Relaxed surfaces of Na3CuO2 (Ibam)

Miller indices refer to the conventional cell with roughly a = 5.3 Å, b = 10.4 Å, c = 5.8 Å. A slab's termination, or an adsorbate's site, needn't be the most stable one. Unless it was free, the lattice is the bulk crystal's, which may come from another functional.

A (112) slab (10 Cu, 30 Na and 20 O atoms), relaxed in r2SCAN with the first 18 atoms held:
60
Lattice="6.5312 0 0 0.3572 9.8826 0 0 0 26.696" pbc="T T F"
Na 3.334 3.401 11.504
Na 6.778 8.342 11.504
O 4.46 7.691 11.793
O 3.067 1.3 12.405
Na 0.75 0.649 12.694
Na 4.194 5.591 12.694
O 2.064 4.789 13.033
Cu 4.641 1.608 13.348
Na 6.363 4.079 13.348
Cu 1.554 6.55 13.348
Na 3.276 9.02 13.348
O 1.043 8.31 13.663
Na 2 2.568 14.002
Na 5.444 7.509 14.002
O 6.214 1.917 14.291
O 5.178 5.408 14.903
Na 2.86 4.757 15.192
Na 6.305 9.699 15.192
Na 5.461 5.18 6.624
Na 3.263 2.221 7.487
O 5.525 3.108 7.503
O 4.443 6.533 7.988
Cu 4.132 8.311 8.195
Cu 0.624 3.382 8.252
Na 5.475 0.998 8.395
Na 2.296 5.915 8.366
O 3.317 0.165 8.59
Na 1.588 9.03 9.015
O 2.238 3.628 9.09
Na 4.451 4.303 9.085
Na 5.549 6.591 9.969
O 1.303 7.049 10.029
Na 2.046 1.518 10.077
O 6.477 0.672 10.471
Cu 5.951 2.423 10.839
Na 4.565 9.832 10.819
Na 1.09 4.91 10.859
Cu 2.878 7.355 10.924
O 5.43 4.168 11.164
O 4.208 8.931 15.532
Cu 0.229 5.744 15.772
Na 2.017 8.189 15.837
Cu 3.33 0.793 15.857
Na 5.073 3.267 15.877
O 2.804 2.544 16.225
Na 0.704 1.698 16.619
O 1.805 6.05 16.667
Na 4.089 6.508 16.727
Na 5.187 8.797 17.611
O 0.869 9.471 17.606
Na 1.519 4.069 17.681
O 5.964 3.052 18.106
Na 3.806 2.219 18.301
Na 0.811 7.184 18.33
Cu 2.483 9.718 18.444
Cu 5.507 4.789 18.501
O 5.195 6.566 18.708
O 3.756 0.109 19.193
Na 6.018 0.995 19.209
Na 4.177 7.919 20.072

A (001) slab (8 Cu, 24 Na and 16 O atoms), relaxed in r2SCAN:
48
Lattice="5.2505 0 0 0 10.4027 0 0 0 26.6257" pbc="T T F"
Na 2.625 0 7.717
Na 0.459 3.205 7.809
Na 4.792 7.198 7.809
Cu 2.625 5.201 8.743
Cu 0 0 8.858
O 1.25 1.307 8.909
O 3.936 3.954 8.859
O 1.315 6.449 8.859
O 4.001 9.096 8.909
Na 2.583 2.745 10.148
Na 2.668 7.658 10.148
Na 0 5.201 10.257
Na 2.625 0 10.528
Na 5.191 2.454 10.473
Na 0.06 7.949 10.473
O 1.31 3.881 11.745
Cu 2.625 5.201 11.746
O 3.941 6.522 11.745
Cu 0 0 11.945
O 3.921 1.286 11.919
O 1.329 9.117 11.919
Na 2.626 2.733 13.205
Na 0 5.201 13.175
Na 2.624 7.67 13.205
Na 5.249 2.468 13.421
Na 0.001 7.934 13.421
Na 2.625 0 13.451
O 3.954 3.916 14.707
Cu 2.625 5.201 14.681
O 1.296 6.487 14.707
Cu 0 0 14.879
O 1.316 1.321 14.88
O 3.935 9.082 14.88
Na 0 5.201 16.098
Na 2.685 2.748 16.152
Na 2.566 7.655 16.152
Na 2.625 0 16.369
Na 0.043 2.457 16.478
Na 5.208 7.946 16.478
O 1.376 3.894 17.717
O 3.875 6.508 17.717
O 3.94 1.248 17.767
Cu 2.625 5.201 17.768
O 1.31 9.155 17.767
Cu 0 0 17.883
Na 2.166 1.996 18.817
Na 3.084 8.406 18.817
Na 0 5.201 18.908

A (121) slab (16 Cu, 48 Na and 32 O atoms), relaxed in r2SCAN:
96
Lattice="6.5312 0 0 1.114 15.7609 0 0 0 27.3484" pbc="T T F"
Na 2.567 14.436 7.99
Na 1.943 6.621 8.118
Na 2.255 10.476 8.099
Cu 6.006 13.364 8.113
Na 4.65 0.817 8.183
Na 1.679 2.581 8.17
Na 5.325 8.622 8.237
Cu 4.296 3.585 8.806
O 2.746 4.561 8.829
O 5.885 2.625 8.867
O 6.518 10.569 8.919
Cu 4.942 11.485 8.85
O 3.402 12.456 8.916
O 6.976 14.644 8.876
O 2.514 0.605 8.985
O 6.391 6.815 9.048
O 3.15 8.571 8.971
Na 0.333 4.667 9.17
Na 4.152 6.469 9.673
Na 0.411 0.631 9.832
Na 1.248 12.332 9.764
Na 1.05 8.493 9.866
Na 4.416 14.474 9.934
Cu 3.047 1.512 10.533
Cu 3.648 9.428 10.531
Na 5.697 2.558 11.159
Na 2.556 4.422 11.185
Na 6.293 10.307 11.244
Na 6.304 6.361 11.335
Na 3.318 12.268 11.402
Na 6.773 14.251 11.403
O 3.862 6.294 12.044
O 0.178 0.393 12.112
O 3.567 2.378 12.081
O 0.415 4.314 12.149
Cu 2.324 7.317 12.088
O 0.76 8.318 12.138
O 4.182 10.266 12.105
O 1.057 12.21 12.068
O 4.457 14.172 12.163
Cu 2.861 15.158 12.16
Na 4.42 0.358 12.821
Na 4.962 8.192 12.778
Na 1.339 2.299 12.87
Na 4.78 4.277 12.896
Na 1.934 10.173 12.908
Na 5.491 12.128 13.028
Cu 1.581 13.072 13.646
Cu 0.929 5.165 13.702
Na 3.551 6.109 14.32
Na 0.576 8.064 14.44
Na 0.057 0.177 14.479
Na 3.508 2.118 14.527
Na 4.261 13.961 14.453
Na 4.08 10.046 14.57
O 1.218 2.083 15.236
Cu 6.181 3.079 15.188
O 4.584 4.065 15.186
O 4.859 7.972 15.243
O 1.749 9.919 15.211
O 2.095 13.923 15.2
O 4.36 0.099 15.267
O 1.453 6.028 15.28
Cu 6.717 10.92 15.261
O 5.179 11.943 15.304
Na 2.268 3.987 15.946
Na 5.723 5.969 15.946
Na 2.737 11.876 16.013
Na 2.748 7.93 16.104
Na 6.486 13.815 16.163
Na 3.344 15.679 16.189
Cu 4.88 0.965 16.815
Cu 5.393 8.809 16.817
Na 4.626 3.764 17.415
Na 0.985 1.845 17.516
Na 1.46 9.744 17.482
Na 1.262 5.905 17.584
Na 4.889 11.769 17.676
Na 2.177 13.57 18.178
O 2.651 11.422 18.3
O 5.414 1.871 18.363
O 5.639 5.782 18.433
O 2.523 7.668 18.429
O 5.892 9.666 18.377
O 2.065 3.593 18.473
Cu 4.1 6.752 18.498
O 6.295 13.676 18.519
Cu 4.745 14.652 18.542
O 3.156 15.612 18.481
Na 3.717 9.615 19.111
Na 3.277 1.659 19.166
Cu 3.035 4.873 19.235
Na 6.786 7.761 19.249
Na 7.099 11.617 19.231
Na 7.363 15.656 19.178
Na 6.474 3.801 19.358
